Relaxed crystal structures

Cs3MnH5 (I4/mcm), relaxed in r2SCAN:
{"group": "I4/mcm", "cell": {"a": 8.33, "c": 12.57}, "sites": [["Cs", "4a", 0, 0, 0.25], ["Cs", "8h", 0.1806, 0.6806, 0], ["Mn", "4b", 0, 0.5, 0.25], ["H", "4c", 0, 0, 0], ["H", "16l", 0.1202, 0.6202, 0.3346]]}

La3MnON4 (I4/mcm), relaxed in r2SCAN:
{"group": "I4/mcm", "cell": {"a": 6.826, "c": 11.245}, "sites": [["La", "4a", 0, 0, 0.25], ["La", "8h", 0.1747, 0.6747, 0], ["Mn", "4b", 0, 0.5, 0.25], ["O", "4c", 0, 0, 0], ["N", "16l", 0.1422, 0.6422, 0.348]]}

BaLa2MnSe5 (I4/mcm), relaxed in r2SCAN:
{"group": "I4/mcm", "cell": {"a": 8.328, "c": 14.464}, "sites": [["Ba", "4a", 0, 0, 0.25], ["La", "8h", 0.1602, 0.6602, 0], ["Mn", "4b", 0, 0.5, 0.25], ["Se", "4c", 0, 0, 0], ["Se", "16l", 0.1534, 0.6534, 0.3647]]}

La3MnON4 (I4/mcm), relaxed in r2SCAN+U:
{"group": "I4/mcm", "cell": {"a": 6.83, "c": 11.261}, "sites": [["La", "4a", 0, 0, 0.25], ["La", "8h", 0.1747, 0.6747, 0], ["Mn", "4b", 0, 0.5, 0.25], ["O", "4c", 0, 0, 0], ["N", "16l", 0.1424, 0.6424, 0.3484]]}

SrMnTh2N5 (I4/mcm), relaxed in r2SCAN:
{"group": "I4/mcm", "cell": {"a": 6.897, "c": 11.059}, "sites": [["Sr", "4a", 0, 0, 0.25], ["Th", "8h", 0.1848, 0.6848, 0], ["Mn", "4b", 0, 0.5, 0.25], ["N", "4c", 0, 0, 0], ["N", "16l", 0.137, 0.637, 0.3543]]}

BaLa2MnSeS4 (I4/mcm), relaxed in r2SCAN:
{"group": "I4/mcm", "cell": {"a": 8.137, "c": 13.763}, "sites": [["Ba", "4a", 0, 0, 0.25], ["La", "8h", 0.1604, 0.6604, 0], ["Mn", "4b", 0, 0.5, 0.25], ["Se", "4c", 0, 0, 0], ["S", "16l", 0.1504, 0.6504, 0.3652]]}

BaLa2MnTeS4 (I4/mcm), relaxed in r2SCAN:
{"group": "I4/mcm", "cell": {"a": 8.35, "c": 13.788}, "sites": [["Ba", "4a", 0, 0, 0.25], ["La", "8h", 0.1555, 0.6555, 0], ["Mn", "4b", 0, 0.5, 0.25], ["Te", "4c", 0, 0, 0], ["S", "16l", 0.1477, 0.6477, 0.3668]]}

BaLa2MnN5 (I4/mcm), relaxed in r2SCAN:
{"group": "I4/mcm", "cell": {"a": 7.042, "c": 11.212}, "sites": [["Ba", "4a", 0, 0, 0.25], ["La", "8h", 0.1802, 0.6802, 0], ["Mn", "4b", 0, 0.5, 0.25], ["N", "4c", 0, 0, 0], ["N", "16l", 0.1331, 0.6331, 0.3436]]}

PbLa2MnS5 (I4/mcm), relaxed in r2SCAN:
{"group": "I4/mcm", "cell": {"a": 7.96, "c": 13.583}, "sites": [["Pb", "4a", 0, 0, 0.25], ["La", "8h", 0.1609, 0.6609, 0], ["Mn", "4b", 0, 0.5, 0.25], ["S", "4c", 0, 0, 0], ["S", "16l", 0.1553, 0.6553, 0.362]]}

BaNd2MnSeS4 (I4/mcm), relaxed in r2SCAN:
{"group": "I4/mcm", "cell": {"a": 8.022, "c": 13.729}, "sites": [["Ba", "4a", 0, 0, 0.25], ["Nd", "8h", 0.1594, 0.6594, 0], ["Mn", "4b", 0, 0.5, 0.25], ["Se", "4c", 0, 0, 0], ["S", "16l", 0.1499, 0.6499, 0.3674]]}

BaNd2MnSeS4 (C2/m), relaxed in r2SCAN:
{"group": "C2/m", "cell": {"a": 11.279, "b": 11.244, "c": 8.917, "beta": 128.54}, "sites": [["Ba", "4h", 0, 0.2459, 0.5], ["Nd", "4i", 0.1577, 0, -0.0052], ["Nd", "4g", 0, 0.3364, 0], ["Mn", "4i", 0.2395, 0, 0.4918], ["Se", "4i", 0.5167, 0, 0.726], ["S", "4e", 0.25, 0.25, 0], ["S", "4i", 0.2163, 0, 0.7341], ["S", "8j", 0.1301, 0.1507, 0.2632]]}

BaNd2MnSeS4 (Pnma), relaxed in r2SCAN:
{"group": "Pnma", "cell": {"a": 14.919, "b": 7.018, "c": 8.807}, "sites": [["Ba", "4c", 0.8993, 0.25, 0.8946], ["Nd", "4c", 0.2924, 0.25, 0.1252], ["Nd", "4c", 0.0755, 0.25, 0.4145], ["Mn", "4c", 0.6551, 0.25, 0.6895], ["S", "8d", 0.4366, -0.0082, 0.1747], ["S", "8d", 0.2235, 0.5049, 0.3581], ["Se", "4c", 0.0898, 0.25, 0.0712]]}
